Relaxed structures from a DFT study of these cases:
- Ti on Si's site in CoSi2 (Fm-3m)
- interstitial Ti in CoSi2 (Fm-3m)
- off-center Ti on Co's site in CoSi2 (Fm-3m)

They can include metastable forms and reference structures, such as a clean host or a free molecule. Learned potentials proposed many of the starting structures, and made any amorphous part.

A periodic cell (Co64Si128Ti), relaxed in r2SCAN:
193
Lattice="0 10.632 10.632 10.632 0 10.632 10.632 10.632 0" pbc="T T T"
Co 2.658 2.658 0.043
Co 7.974 7.974 -0.001
Si 1.227 1.227 1.227
Si 4.089 4.089 1.227
Si 6.655 6.655 1.33
Si 9.293 9.293 1.33
Co 2.658 0.043 2.658
Co 0.043 2.658 2.658
Ti 2.658 2.658 2.658
Co 5.273 2.658 2.658
Co 2.658 5.273 2.658
Co 7.973 5.314 2.658
Co 5.314 7.973 2.658
Co 10.634 7.975 2.658
Co 7.975 10.634 2.658
Si 6.661 3.985 3.985
Si 9.303 6.645 3.986
Si 3.985 6.661 3.985
Si 6.655 6.655 3.986
Si 6.645 9.303 3.986
Si 9.293 9.293 3.986
Si 11.962 9.287 3.985
Si 9.287 11.962 3.985
Si 4.089 1.227 4.089
Si 1.227 4.089 4.089
Si 4.089 4.089 4.089
Si 11.859 11.859 4.089
Co 2.658 2.658 5.273
Co 7.973 2.658 5.314
Co 5.345 5.345 5.345
Co 10.631 5.317 5.317
Co 2.658 7.973 5.314
Co 7.974 7.974 5.317
Co 13.29 7.975 5.314
Co 5.317 10.631 5.317
Co 10.603 10.603 5.345
Co 7.975 13.29 5.314
Si 9.303 3.986 6.645
Si 9.304 6.644 6.644
Si 11.962 6.645 6.645
Si 3.986 9.303 6.645
Si 6.644 9.304 6.644
Si 6.645 11.962 6.645
Si 6.655 1.33 6.655
Si 3.985 3.985 6.661
Si 6.655 3.986 6.655
Si 1.33 6.655 6.655
Si 3.986 6.655 6.655
Si 6.658 6.658 6.658
Si 9.29 9.29 6.658
Si 11.962 9.293 6.655
Si 14.618 9.293 6.655
Si 9.293 11.962 6.655
Si 11.962 11.962 6.661
Si 14.617 11.962 6.661
Si 9.293 14.618 6.655
Si 11.962 14.617 6.661
Co 7.974 -0.001 7.974
Co 5.314 2.658 7.973
Co 10.634 2.658 7.975
Co 2.658 5.314 7.973
Co 7.974 5.317 7.974
Co 13.29 5.314 7.975
Co -0.001 7.974 7.974
Co 5.317 7.974 7.974
Co 10.631 7.974 7.974
Co 15.949 7.974 7.974
Co 2.658 10.634 7.975
Co 7.974 10.631 7.974
Co 13.29 10.634 7.973
Co 5.314 13.29 7.975
Co 10.634 13.29 7.973
Co 7.974 15.949 7.974
Si 9.293 1.33 9.293
Si 6.645 3.986 9.303
Si 9.293 3.986 9.293
Si 11.962 3.985 9.287
Si 3.986 6.645 9.303
Si 6.644 6.644 9.304
Si 9.29 6.658 9.29
Si 11.962 6.655 9.293
Si 14.618 6.655 9.293
Si 1.33 9.293 9.293
Si 3.986 9.293 9.293
Si 6.658 9.29 9.29
Si 9.304 9.304 9.304
Si 11.962 9.303 9.303
Si 14.618 9.303 9.303
Si 17.276 9.304 9.304
Si 3.985 11.962 9.287
Si 6.655 11.962 9.293
Si 9.303 11.962 9.303
Si 11.962 11.962 9.308
Si 14.618 11.962 9.308
Si 17.277 11.962 9.303
Si 6.655 14.618 9.293
Si 9.303 14.618 9.303
Si 11.962 14.618 9.308
Si 14.618 14.618 9.308
Si 9.304 17.276 9.304
Si 11.962 17.277 9.303
Co 7.975 2.658 10.634
Co 5.317 5.317 10.631
Co 10.603 5.345 10.603
Co 2.658 7.975 10.634
Co 7.974 7.974 10.631
Co 13.29 7.973 10.634
Co 5.345 10.603 10.603
Co 10.631 10.631 10.631
Co 15.949 10.631 10.631
Co 7.973 13.29 10.634
Co 13.29 13.29 10.634
Co 10.631 15.949 10.631
Si 11.859 4.089 11.859
Si 4.089 11.859 11.859
Si 9.287 3.985 11.962
Si 6.645 6.645 11.962
Si 9.293 6.655 11.962
Si 11.962 6.661 11.962
Si 14.617 6.661 11.962
Si 3.985 9.287 11.962
Si 6.655 9.293 11.962
Si 9.303 9.303 11.962
Si 11.962 9.308 11.962
Si 14.618 9.308 11.962
Si 17.277 9.303 11.962
Si 6.661 11.962 11.962
Si 9.308 11.962 11.962
Si 11.961 11.961 11.961
Si 14.619 11.961 11.961
Si 17.272 11.962 11.962
Si 19.919 11.962 11.962
Si 6.661 14.617 11.962
Si 9.308 14.618 11.962
Si 11.961 14.619 11.961
Si 14.619 14.619 11.961
Si 17.272 14.618 11.962
Si 9.303 17.277 11.962
Si 11.962 17.272 11.962
Si 14.618 17.272 11.962
Si 11.962 19.919 11.962
Co 7.975 5.314 13.29
Co 5.314 7.975 13.29
Co 10.634 7.973 13.29
Co 7.973 10.634 13.29
Co 13.29 10.634 13.29
Co 10.634 13.29 13.29
Co 15.946 13.29 13.29
Co 13.29 15.946 13.29
Si 9.293 6.655 14.618
Si 11.962 6.661 14.617
Si 6.655 9.293 14.618
Si 9.303 9.303 14.618
Si 11.962 9.308 14.618
Si 14.618 9.308 14.618
Si 6.661 11.962 14.617
Si 9.308 11.962 14.618
Si 11.961 11.961 14.619
Si 14.619 11.961 14.619
Si 17.272 11.962 14.618
Si 9.308 14.618 14.618
Si 11.961 14.619 14.619
Si 14.619 14.619 14.619
Si 17.272 14.618 14.618
Si 19.919 14.617 14.617
Si 11.962 17.272 14.618
Si 14.618 17.272 14.618
Si 17.277 17.277 14.618
Si 14.617 19.919 14.617
Co 7.974 7.974 15.949
Co 10.631 10.631 15.949
Co 13.29 13.29 15.946
Co 15.949 15.949 15.949
Co 21.235 15.977 15.977
Co 15.977 21.235 15.977
Si 9.304 9.304 17.276
Si 11.962 9.303 17.277
Si 9.303 11.962 17.277
Si 11.962 11.962 17.272
Si 14.618 11.962 17.272
Si 11.962 14.618 17.272
Si 14.618 14.618 17.272
Si 17.277 14.618 17.277
Si 14.618 17.277 17.277
Si 17.276 17.276 17.276
Si 19.922 17.29 17.29
Si 17.29 19.922 17.29
Si 11.962 11.962 19.919
Si 14.617 14.617 19.919
Si 17.29 17.29 19.922
Si 19.922 19.922 19.922
Co 15.977 15.977 21.235
Co 21.235 21.235 21.235

A periodic cell (Co63Si128Ti), relaxed in r2SCAN:
192
Lattice="0 10.632 10.632 10.632 0 10.632 10.632 10.632 0" pbc="T T T"
Si 3.99 3.97 1.309
Si 6.666 6.68 1.304
Si 9.317 9.477 1.315
Si 1.643 1.405 1.643
Co 2.649 5.287 2.649
Co 7.993 5.356 2.639
Co 10.632 8.081 2.614
Co 10.632 13.208 2.623
Co 5.298 7.946 2.652
Co 7.853 10.6 2.779
Si 4.035 1.375 4.035
Si 1.309 3.97 3.99
Si 3.991 3.986 3.991
Si 6.659 4.016 3.973
Si 3.977 6.623 3.977
Si 6.646 6.635 3.986
Si 9.328 6.68 3.966
Si 6.597 9.229 4.035
Si 9.282 9.307 4.019
Si 11.982 9.307 4.019
Si 9.28 11.944 4.084
Si 11.984 11.944 4.084
Co 5.316 5.318 5.316
Co 2.652 7.946 5.298
Co 7.98 7.946 5.334
Co 5.316 10.625 5.316
Co 10.632 10.621 5.348
Co 7.977 13.311 5.34
Co 13.287 13.311 5.34
Co 10.632 15.952 5.325
Si 6.597 1.375 6.597
Si 6.641 3.986 6.641
Si 9.323 3.97 6.642
Si 3.986 6.635 6.646
Si 4.035 9.229 6.597
Si 3.973 4.016 6.659
Si 6.655 6.623 6.655
Si 9.308 6.629 6.657
Si 11.956 6.629 6.657
Si 1.304 6.68 6.666
Si 6.655 9.295 6.655
Si 9.302 9.286 6.661
Si 11.962 9.286 6.661
Si 14.609 9.295 6.655
Si 6.653 11.961 6.653
Si 9.304 11.971 6.675
Si 11.96 11.971 6.675
Si 14.611 11.961 6.653
Si 9.303 14.639 6.664
Si 11.961 14.639 6.664
Co 2.779 10.6 7.853
Co 7.983 5.287 7.983
Co 2.639 5.356 7.993
Co 5.334 7.946 7.98
Co 10.632 7.961 7.984
Co 7.979 10.629 7.979
Co 13.285 10.629 7.979
Co 5.34 13.311 7.977
Co 10.632 13.306 7.987
Co 15.924 13.311 7.977
Co 7.993 15.988 7.993
Si 8.989 1.405 8.989
Si 6.642 3.97 9.323
Si 9.307 3.987 9.307
Si 11.957 3.987 9.307
Si 6.657 6.629 9.308
Si 9.304 6.636 9.304
Si 11.959 6.636 9.304
Si 14.607 6.629 9.308
Si 3.966 6.68 9.328
Si 4.019 9.307 9.282
Si 6.661 9.286 9.302
Si 9.307 9.299 9.307
Si 11.957 9.299 9.307
Si 14.603 9.286 9.302
Si 17.245 9.307 9.282
Si 1.315 9.477 9.317
Si 4.084 11.944 9.28
Si 17.18 11.944 9.28
Si 6.675 11.971 9.304
Si 9.307 11.966 9.307
Si 11.957 11.966 9.307
Si 14.589 11.971 9.304
Si 6.664 14.639 9.303
Si 9.312 14.646 9.312
Si 11.952 14.646 9.312
Si 14.599 14.639 9.303
Si 9.311 17.331 9.311
Si 11.953 17.331 9.311
Ti 10.632 0.904 10.632
Co 10.632 5.303 10.632
Co 7.984 7.961 10.632
Co 13.28 7.961 10.632
Co 2.614 8.081 10.632
Co 18.649 8.081 10.632
Co 5.348 10.621 10.632
Co 10.632 10.633 10.632
Co 15.916 10.621 10.632
Co 2.623 13.208 10.632
Co 18.641 13.208 10.632
Co 7.987 13.306 10.632
Co 13.277 13.306 10.632
Co 5.325 15.952 10.632
Co 10.632 15.991 10.632
Co 15.939 15.952 10.632
Si 17.274 14.602 11.941
Si 14.598 17.312 11.936
Si 11.947 20.109 11.947
Si 9.307 3.987 11.957
Si 11.957 3.987 11.957
Si 6.657 6.629 11.956
Si 9.304 6.636 11.959
Si 11.959 6.636 11.959
Si 14.607 6.629 11.956
Si 4.019 9.307 11.982
Si 6.661 9.286 11.962
Si 9.307 9.299 11.957
Si 11.957 9.299 11.957
Si 14.603 9.286 11.962
Si 17.245 9.307 11.982
Si 4.084 11.944 11.984
Si 17.18 11.944 11.984
Si 6.675 11.971 11.96
Si 9.307 11.966 11.957
Si 11.957 11.966 11.957
Si 14.589 11.971 11.96
Si 6.664 14.639 11.961
Si 9.312 14.646 11.952
Si 11.952 14.646 11.952
Si 14.599 14.639 11.961
Si 9.311 17.331 11.953
Si 11.953 17.331 11.953
Si 19.621 12.037 12.275
Co 10.632 7.961 13.28
Co 7.979 10.629 13.285
Co 13.285 10.629 13.285
Co 5.34 13.311 13.287
Co 10.632 13.306 13.277
Co 15.924 13.311 13.287
Co 18.615 15.919 13.281
Co 13.271 15.988 13.271
Co 15.966 18.578 13.284
Co 13.411 21.232 13.411
Si 9.308 6.629 14.607
Si 11.956 6.629 14.607
Si 6.655 9.295 14.609
Si 9.302 9.286 14.603
Si 11.962 9.286 14.603
Si 14.609 9.295 14.609
Si 6.653 11.961 14.611
Si 9.304 11.971 14.589
Si 11.96 11.971 14.589
Si 14.611 11.961 14.611
Si 9.303 14.639 14.599
Si 11.961 14.639 14.599
Si 14.604 14.648 14.604
Si 17.273 14.618 14.623
Si 19.954 14.602 14.622
Si 11.936 17.312 14.598
Si 14.618 17.267 14.618
Si 17.287 17.255 14.609
Si 17.229 12.007 14.667
Si 14.667 19.861 14.667
Co 10.632 10.621 15.916
Co 7.977 13.311 15.924
Co 13.287 13.311 15.924
Co 15.948 15.95 15.948
Co 10.632 15.952 15.939
Co 18.612 18.578 15.93
Co 15.948 21.257 15.948
Co 13.284 18.578 15.966
Si 9.282 9.307 17.245
Si 11.982 9.307 17.245
Si 9.28 11.944 17.18
Si 11.984 11.944 17.18
Si 14.667 12.007 17.229
Si 17.229 19.861 17.229
Si 11.941 14.602 17.274
Si 14.623 14.618 17.273
Si 17.291 14.648 17.291
Si 14.609 17.255 17.287
Si 17.278 17.267 17.278
Si 19.96 17.312 17.298
Co 18.485 21.232 18.485
Co 10.632 8.081 18.649
Co 10.632 13.208 18.641
Co 13.281 15.919 18.615
Co 15.93 18.578 18.612
Si 12.275 12.037 19.621
Si 19.949 20.109 19.949
Si 14.622 14.602 19.954
Si 17.298 17.312 19.96

A periodic cell (Co64Si127Ti), relaxed in r2SCAN:
192
Lattice="0 10.632 10.632 10.632 0 10.632 10.632 10.632 0" pbc="T T T"
Co 5.322 5.322 0.001
Co 7.968 7.968 0.001
Ti 1.329 1.329 1.329
Si 3.99 3.99 1.333
Si 6.645 6.645 1.334
Si 9.3 9.3 1.333
Co 5.328 2.665 2.665
Co 2.665 5.328 2.665
Co 10.625 7.962 2.665
Co 7.962 10.625 2.665
Si 3.99 1.333 3.99
Si 1.333 3.99 3.99
Si 3.987 3.987 3.987
Si 6.649 3.992 3.992
Si 3.992 6.649 3.992
Si 6.645 6.645 3.984
Si 9.298 6.641 3.992
Si 6.641 9.298 3.992
Si 9.303 9.303 3.987
Si 11.957 9.3 3.99
Si 9.3 11.957 3.99
Si 11.961 11.961 4.02
Co 5.322 0.001 5.322
Co 2.665 2.665 5.328
Co 0.001 5.322 5.322
Co 5.318 5.318 5.318
Co 7.972 7.972 5.318
Co 13.289 7.968 5.322
Co 10.625 10.625 5.328
Co 7.968 13.289 5.322
Si 6.645 1.334 6.645
Si 3.992 3.992 6.649
Si 6.645 3.984 6.645
Si 9.298 3.992 6.641
Si 1.334 6.645 6.645
Si 3.984 6.645 6.645
Si 6.645 6.645 6.645
Si 9.306 6.645 6.645
Si 11.956 6.645 6.645
Si 3.992 9.298 6.641
Si 6.645 9.306 6.645
Si 9.298 9.298 6.649
Si 11.96 9.3 6.649
Si 14.619 9.303 6.647
Si 6.645 11.956 6.645
Si 9.3 11.96 6.649
Si 11.961 11.961 6.647
Si 14.622 11.961 6.649
Si 9.303 14.619 6.647
Si 11.961 14.622 6.649
Co 7.968 0.001 7.968
Co 10.625 2.665 7.962
Co 7.972 5.318 7.972
Co 13.289 5.322 7.968
Co 0.001 7.968 7.968
Co 5.318 7.972 7.972
Co 10.631 7.975 7.975
Co 15.947 7.975 7.975
Co 2.665 10.625 7.962
Co 7.975 10.631 7.975
Co 13.29 10.632 7.973
Co 5.322 13.289 7.968
Co 10.632 13.29 7.973
Co 15.946 13.291 7.975
Co 7.975 15.947 7.975
Co 13.291 15.946 7.975
Si 9.3 1.333 9.3
Si 6.641 3.992 9.298
Si 9.303 3.987 9.303
Si 11.957 3.99 9.3
Si 3.992 6.641 9.298
Si 6.645 6.645 9.306
Si 9.298 6.649 9.298
Si 11.96 6.649 9.3
Si 14.619 6.647 9.303
Si 1.333 9.3 9.3
Si 3.987 9.303 9.303
Si 6.649 9.298 9.298
Si 9.304 9.304 9.304
Si 11.962 9.304 9.304
Si 14.617 9.305 9.305
Si 17.275 9.303 9.303
Si 3.99 11.957 9.3
Si 6.649 11.96 9.3
Si 9.304 11.962 9.304
Si 11.961 11.961 9.303
Si 14.618 11.96 9.304
Si 17.273 11.961 9.3
Si 6.647 14.619 9.303
Si 9.305 14.617 9.305
Si 11.96 14.618 9.304
Si 14.618 14.618 9.304
Si 9.303 17.275 9.303
Si 11.961 17.273 9.3
Co 7.962 2.665 10.625
Co 10.625 5.328 10.625
Co 2.665 7.962 10.625
Co 7.975 7.975 10.631
Co 13.29 7.973 10.632
Co 5.328 10.625 10.625
Co 10.633 10.633 10.633
Co 15.949 10.632 10.632
Co 7.973 13.29 10.632
Co 13.289 13.289 10.633
Co 10.632 15.949 10.632
Co 15.946 15.946 10.631
Si 9.3 3.99 11.957
Si 11.961 4.02 11.961
Si 6.645 6.645 11.956
Si 9.3 6.649 11.96
Si 11.961 6.647 11.961
Si 14.622 6.649 11.961
Si 3.99 9.3 11.957
Si 6.649 9.3 11.96
Si 9.304 9.304 11.962
Si 11.961 9.303 11.961
Si 14.618 9.304 11.96
Si 17.273 9.3 11.961
Si 4.02 11.961 11.961
Si 6.647 11.961 11.961
Si 9.303 11.961 11.961
Si 11.961 11.961 11.961
Si 14.619 11.961 11.961
Si 17.275 11.961 11.961
Si 19.902 11.961 11.961
Si 6.649 14.622 11.961
Si 9.304 14.618 11.96
Si 11.961 14.619 11.961
Si 14.618 14.618 11.962
Si 17.273 14.622 11.96
Si 9.3 17.273 11.961
Si 11.961 17.275 11.961
Si 14.622 17.273 11.96
Si 11.961 19.902 11.961
Co 7.968 5.322 13.289
Co 5.322 7.968 13.289
Co 10.632 7.973 13.29
Co 15.946 7.975 13.291
Co 7.973 10.632 13.29
Co 13.289 10.633 13.289
Co 10.633 13.289 13.289
Co 15.949 13.29 13.29
Co 21.237 13.317 13.317
Co 7.975 15.946 13.291
Co 13.29 15.949 13.29
Co 13.317 21.237 13.317
Si 9.303 6.647 14.619
Si 11.961 6.649 14.622
Si 6.647 9.303 14.619
Si 9.305 9.305 14.617
Si 11.96 9.304 14.618
Si 14.618 9.304 14.618
Si 6.649 11.961 14.622
Si 9.304 11.96 14.618
Si 11.961 11.961 14.619
Si 14.618 11.962 14.618
Si 17.273 11.96 14.622
Si 9.304 14.618 14.618
Si 11.962 14.618 14.618
Si 14.617 14.617 14.617
Si 17.275 14.619 14.619
Si 19.91 14.644 14.644
Si 11.96 17.273 14.622
Si 14.619 17.275 14.619
Si 17.277 17.277 14.624
Si 14.644 19.91 14.644
Co 7.975 7.975 15.947
Co 13.291 7.975 15.946
Co 10.632 10.632 15.949
Co 15.946 10.631 15.946
Co 7.975 13.291 15.946
Co 13.29 13.29 15.949
Co 10.631 15.946 15.946
Co 15.947 15.947 15.947
Si 9.303 9.303 17.275
Si 11.961 9.3 17.273
Si 9.3 11.961 17.273
Si 11.961 11.961 17.275
Si 14.622 11.96 17.273
Si 11.96 14.622 17.273
Si 14.619 14.619 17.275
Si 17.277 14.624 17.277
Si 14.624 17.277 17.277
Si 17.277 17.277 17.277
Si 19.93 17.277 17.277
Si 17.277 19.93 17.277
Si 11.961 11.961 19.902
Si 14.644 14.644 19.91
Si 17.277 17.277 19.93
Si 19.91 19.91 19.91
Co 13.317 13.317 21.237
Co 21.237 21.237 21.237
